Relaxed structures from a DFT study of an adlayer of CoCp on Si-terminated CoSi2(111)

They can include metastable forms and reference structures, such as a clean host or a free molecule. Learned potentials proposed many of the starting structures, and made any amorphous part.

A slab (C20Co40H20Si72), relaxed in rev-vdW-DF2 with the first 54 atoms held:
152
Lattice="11.3475 0 0 -5.6737 9.8272 0 0 0 30" pbc="T T F"
Si 0 2.184 6
Si 3.783 2.184 6
Si 7.565 2.184 6
Si -1.891 5.46 6
Si 1.891 5.46 6
Si 5.674 5.46 6
Si -3.782 8.735 6
Si 0 8.735 6
Si 3.783 8.735 6
Co 1.891 1.092 6.772
Co 5.674 1.092 6.772
Co 9.456 1.092 6.772
Co 0 4.368 6.772
Co 3.783 4.368 6.772
Co 7.565 4.368 6.772
Co -1.891 7.643 6.772
Co 1.891 7.643 6.772
Co 5.674 7.643 6.772
Si 0 0 7.544
Si 3.783 0 7.544
Si 7.565 0 7.544
Si -1.891 3.276 7.544
Si 1.891 3.276 7.544
Si 5.674 3.276 7.544
Si -3.783 6.552 7.544
Si 0 6.552 7.544
Si 3.783 6.552 7.544
Si 1.891 1.092 9.088
Si 5.674 1.092 9.088
Si 9.456 1.092 9.088
Si 0 4.368 9.088
Si 3.783 4.368 9.088
Si 7.565 4.368 9.088
Si -1.891 7.643 9.088
Si 1.891 7.643 9.088
Si 5.674 7.643 9.088
Co 0 0 9.861
Co 3.783 0 9.861
Co 7.565 0 9.861
Co -1.891 3.276 9.861
Co 1.891 3.276 9.861
Co 5.674 3.276 9.861
Co -3.783 6.552 9.861
Co 0 6.552 9.861
Co 3.783 6.552 9.861
Si 0 2.184 10.633
Si 3.783 2.184 10.633
Si 7.565 2.184 10.633
Si -1.891 5.46 10.633
Si 1.891 5.46 10.633
Si 5.674 5.46 10.633
Si -3.782 8.735 10.633
Si 0 8.735 10.633
Si 3.783 8.735 10.633
Si 0.009 0 12.172
Si 3.782 0.003 12.181
Si -1.881 3.271 12.159
Si 1.899 3.268 12.171
Si 5.691 3.269 12.169
Si -3.769 6.542 12.168
Si 0.012 6.538 12.189
Si 3.817 6.535 12.206
Si 1.9 9.817 12.189
Co 3.799 2.204 12.942
Co 7.578 2.185 12.932
Co -1.892 5.446 12.937
Co -3.789 8.717 12.934
Co -0.015 8.733 12.944
Co -0.011 2.193 12.952
Co 1.902 5.433 12.975
Co 5.73 5.428 12.982
Co 3.807 8.746 12.974
Si 1.905 1.086 13.651
Si 5.67 1.1 13.695
Si 9.457 1.098 13.742
Si -0.003 4.369 13.739
Si 3.804 4.372 13.743
Si -1.911 7.638 13.708
Si 1.893 7.643 13.662
Si 5.681 7.629 13.732
Si 7.61 4.334 13.757
Si 0.018 2.182 15.189
Si 7.565 2.17 15.177
Si -1.897 5.452 15.181
Si -3.798 8.732 15.237
Si -0.067 8.758 15.236
Si 3.798 2.203 15.254
Si 1.887 5.414 15.269
Si 5.777 5.408 15.257
Si 3.818 8.78 15.271
Co 1.912 1.089 15.909
Co 5.698 1.146 16.01
Co -1.978 7.571 16.036
Co 1.864 7.659 15.951
Co 9.419 1.208 16.127
Co -0.106 4.358 16.112
Co 3.88 4.381 16.1
Co 5.714 7.586 16.075
Co 7.87 4.176 16.283
Si 0.01 6.583 16.535
Si 3.709 6.606 16.536
Si -1.907 9.825 16.613
Si 1.882 9.793 16.563
Si 1.939 3.302 16.72
Si 5.684 9.807 16.726
Si 5.75 3.346 16.811
Si 7.477 6.406 16.885
Si -1.745 3.202 17.41
Co 0.176 2.113 17.51
Co 7.375 1.893 17.912
Co -1.724 5.727 17.91
Co 5.149 5.865 18.05
H 2.28 1.767 18.92
H 2.461 6.49 18.905
H -0.011 7.827 18.915
H 5.378 0.147 19.007
H 4.384 8.393 19.127
H -4.635 9.261 19.129
C 3.481 6.33 19.248
C -0.666 7.008 19.201
H 2.296 9.168 19.209
C 6.23 0.766 19.269
C 1.272 1.669 19.335
H 0.74 5.254 19.297
C 7.6 0.353 19.353
C -0.258 5.658 19.433
C 4.483 7.34 19.375
H -2.671 8.001 19.377
C -2.07 7.098 19.456
C 6.163 2.149 19.601
C 0.8 0.333 19.697
C 8.38 1.487 19.724
H 5.25 2.731 19.652
H 3.538 4.129 19.667
C 4.057 5.085 19.654
C -1.402 4.914 19.838
H 9.457 1.488 19.882
C 7.49 2.591 19.887
C -2.515 5.803 19.858
C 5.663 6.724 19.895
H -1.373 3.87 20.14
C 5.391 5.339 20.094
H 7.817 5.55 20.126
H 7.78 3.585 20.195
H 6.57 7.257 20.159
C 0.856 2.525 20.431
H 1.125 3.573 20.544
H 6.045 4.612 20.559
C 0.095 0.411 20.885
C 0.134 1.773 21.341
H 5.26 9.42 21.394
H -0.327 2.143 22.257

A slab (C20Co40H20Si72), relaxed in rev-vdW-DF2 with the first 54 atoms held:
152
Lattice="11.3475 0 0 -5.6737 9.8272 0 0 0 30" pbc="T T F"
Si 0 2.184 6
Si 3.783 2.184 6
Si 7.565 2.184 6
Si -1.891 5.46 6
Si 1.891 5.46 6
Si 5.674 5.46 6
Si -3.782 8.735 6
Si 0 8.735 6
Si 3.783 8.735 6
Co 1.891 1.092 6.772
Co 5.674 1.092 6.772
Co 9.456 1.092 6.772
Co 0 4.368 6.772
Co 3.783 4.368 6.772
Co 7.565 4.368 6.772
Co -1.891 7.643 6.772
Co 1.891 7.643 6.772
Co 5.674 7.643 6.772
Si 0 0 7.544
Si 3.783 0 7.544
Si 7.565 0 7.544
Si -1.891 3.276 7.544
Si 1.891 3.276 7.544
Si 5.674 3.276 7.544
Si -3.783 6.552 7.544
Si 0 6.552 7.544
Si 3.783 6.552 7.544
Si 1.891 1.092 9.088
Si 5.674 1.092 9.088
Si 9.456 1.092 9.088
Si 0 4.368 9.088
Si 3.783 4.368 9.088
Si 7.565 4.368 9.088
Si -1.891 7.643 9.088
Si 1.891 7.643 9.088
Si 5.674 7.643 9.088
Co 0 0 9.861
Co 3.783 0 9.861
Co 7.565 0 9.861
Co -1.891 3.276 9.861
Co 1.891 3.276 9.861
Co 5.674 3.276 9.861
Co -3.783 6.552 9.861
Co 0 6.552 9.861
Co 3.783 6.552 9.861
Si 0 2.184 10.633
Si 3.783 2.184 10.633
Si 7.565 2.184 10.633
Si -1.891 5.46 10.633
Si 1.891 5.46 10.633
Si 5.674 5.46 10.633
Si -3.782 8.735 10.633
Si 0 8.735 10.633
Si 3.783 8.735 10.633
Si 3.791 0.006 12.183
Si 1.917 3.246 12.182
Si -1.863 3.251 12.186
Si 5.696 3.263 12.191
Si -3.764 6.55 12.197
Si 0.004 6.529 12.175
Si 3.813 6.549 12.183
Si -5.634 9.824 12.182
Si 1.924 9.812 12.168
Co -1.887 5.434 12.942
Co 1.905 5.431 12.913
Co -3.765 8.745 12.945
Co 0.002 8.735 12.903
Co 0.031 2.162 12.954
Co 3.792 2.17 13.002
Co 7.599 2.154 12.954
Co 5.695 5.464 12.974
Co 3.841 8.751 12.959
Si 1.905 7.639 13.578
Si 5.684 1.071 13.709
Si 0.011 4.367 13.699
Si 3.789 4.372 13.685
Si 7.573 4.358 13.749
Si -1.869 7.626 13.689
Si 1.909 1.09 13.781
Si 9.489 1.084 13.774
Si 5.697 7.642 13.762
Si 7.593 2.15 15.189
Si -0.003 2.166 15.221
Si 1.871 5.513 15.21
Si -3.764 8.733 15.217
Si -0.009 8.707 15.205
Si 3.836 2.178 15.317
Si -1.888 5.426 15.255
Si 5.673 5.467 15.293
Si 3.867 8.771 15.28
Co 1.927 7.728 15.792
Co 5.715 1.032 16.01
Co -0.009 4.352 16.005
Co 3.765 4.43 15.975
Co -1.879 7.617 15.981
Co 7.532 4.322 16.069
Co 5.74 7.663 16.117
Co 1.86 1.058 16.188
Co 9.533 1.118 16.165
Si 1.924 3.327 16.57
Si 7.593 6.489 16.597
Si -1.85 9.789 16.656
Si 5.589 3.295 16.842
Si 9.438 3.301 16.773
Si 0.198 6.64 16.793
Si 3.682 6.625 16.774
Si 5.682 9.803 16.828
Si 1.987 9.667 16.983
Co 7.494 2.072 17.456
Co 0.13 2.494 17.851
Co -3.464 8.422 17.909
Co 1.99 7.612 18.231
H 3.973 2.748 18.754
C 5.042 2.978 18.804
H 5.729 0.834 18.931
H -2.587 5.866 18.901
C 6.026 1.879 18.972
H -0.234 5.059 19.036
H -0.882 7.97 19.006
H 2.224 3.967 19.139
C -2.838 6.887 19.185
C 1.289 3.438 19.302
C -0.013 4.023 19.273
C -1.938 7.994 19.261
H 4.593 7.706 19.385
H 8.754 0.078 19.546
C 1.139 2.055 19.618
C -0.958 3.006 19.59
C 5.567 4.094 19.572
H 5.086 5.068 19.63
C -4.128 7.345 19.603
C 3.538 7.72 19.638
H 1.951 1.351 19.685
C 7.137 2.417 19.661
H 9.319 3.151 19.654
H 6.331 6.727 19.656
C 2.733 8.891 19.717
C -2.667 9.122 19.745
C -0.251 1.784 19.793
C 2.704 6.591 19.933
C -4.024 8.722 19.944
H 3.452 0.265 19.954
C 6.818 3.772 20.042
H 3.033 5.561 20.01
H 10.649 0.83 20.057
H 7.924 1.82 20.118
C 1.401 8.496 20.062
C 1.387 7.074 20.186
H 0.569 9.163 20.264
H -4.829 9.328 20.344
H 0.534 6.474 20.485
H 7.485 4.441 20.586
